Relaxed crystal structures

ScCu2Ga (Fm-3m), relaxed in PBE:
{"group": "Fm-3m", "cell": {"a": 6.198}, "sites": [["Sc", "4a", 0, 0, 0], ["Cu", "8c", 0.25, 0.25, 0.25], ["Ga", "4b", 0.5, 0.5, 0.5]]}

ScNi2Ga (Fm-3m), relaxed in PBE:
{"group": "Fm-3m", "cell": {"a": 6.05}, "sites": [["Sc", "4a", 0, 0, 0], ["Ni", "8c", 0.25, 0.25, 0.25], ["Ga", "4b", 0.5, 0.5, 0.5]]}

ScCuSi (P-62m), relaxed in PBE:
{"group": "P-62m", "cell": {"a": 6.419, "c": 3.947}, "sites": [["Sc", "3g", 0.5701, 0, 0.5], ["Cu", "3f", 0.2429, 0, 0], ["Si", "2c", "1/3", "2/3", 0], ["Si", "1b", 0, 0, 0.5]]}

ScIr2Ga (Fm-3m), relaxed in PBE:
{"group": "Fm-3m", "cell": {"a": 6.26}, "sites": [["Sc", "4a", 0, 0, 0], ["Ir", "8c", 0.25, 0.25, 0.25], ["Ga", "4b", 0.5, 0.5, 0.5]]}

ScIr6Ga (Fm-3m), relaxed in PBE:
{"group": "Fm-3m", "cell": {"a": 7.818}, "sites": [["Sc", "4a", 0, 0, 0], ["Ga", "4b", 0.5, 0.5, 0.5], ["Ir", "24d", 0, 0.25, 0.25]]}

Ta2Cu3Ga (P63/mmc), relaxed in PBE:
{"group": "P6_3/mmc", "cell": {"a": 4.971, "c": 7.972}, "sites": [["Ta", "4f", "1/3", "2/3", 0.0606], ["Ga", "2a", 0, 0, 0], ["Cu", "6h", 0.8282, 0.6564, 0.25]]}

TaCuGa (Cmcm), relaxed in PBE:
{"group": "Cmcm", "cell": {"a": 4.95, "b": 8.711, "c": 8.102}, "sites": [["Ta", "8f", 0, 0.3314, 0.0671], ["Ga", "4a", 0, 0, 0], ["Ga", "4c", 0, 0.8142, 0.25], ["Cu", "8g", 0.2552, 0.0779, 0.25]]}

Sc3Ir5Ga2 (R-3m), relaxed in PBE:
{"group": "R-3m", "cell": {"a": 4.454, "c": 27.28}, "sites": [["Sc", "3a", 0, 0, 0], ["Sc", "6c", 0, 0, 0.2021], ["Ga", "6c", 0, 0, 0.3998], ["Ir", "6c", 0, 0, 0.0994], ["Ir", "6c", 0, 0, 0.3005], ["Ir", "3b", 0, 0, 0.5]]}

Sc2Ir5Ga3 (R-3m), no spin, relaxed in PBE:
{"group": "R-3m", "cell": {"a": 4.405, "c": 27}, "sites": [["Ga", "3a", 0, 0, 0], ["Ga", "6c", 0, 0, 0.2014], ["Sc", "6c", 0, 0, 0.4006], ["Ir", "6c", 0, 0, 0.1041], ["Ir", "6c", 0, 0, 0.2999], ["Ir", "3b", 0, 0, 0.5]]}

ScIr2Ga (I4/mmm), relaxed in PBE:
{"group": "I4/mmm", "cell": {"a": 4.384, "c": 12.777}, "sites": [["Sc", "4e", 0, 0, 0.1263], ["Ga", "4e", 0, 0, 0.3752], ["Ir", "4c", 0, 0.5, 0], ["Ir", "4d", 0, 0.5, 0.25]]}

ScOs2Ga (Fm-3m), relaxed in PBE:
{"group": "Fm-3m", "cell": {"a": 6.265}, "sites": [["Sc", "4a", 0, 0, 0], ["Os", "8c", 0.25, 0.25, 0.25], ["Ga", "4b", 0.5, 0.5, 0.5]]}

OsGa (Pm-3m), no spin, relaxed in PBE:
{"group": "Pm-3m", "cell": {"a": 3.047}, "sites": [["Os", "1a", 0, 0, 0], ["Ga", "1b", 0.5, 0.5, 0.5]]}
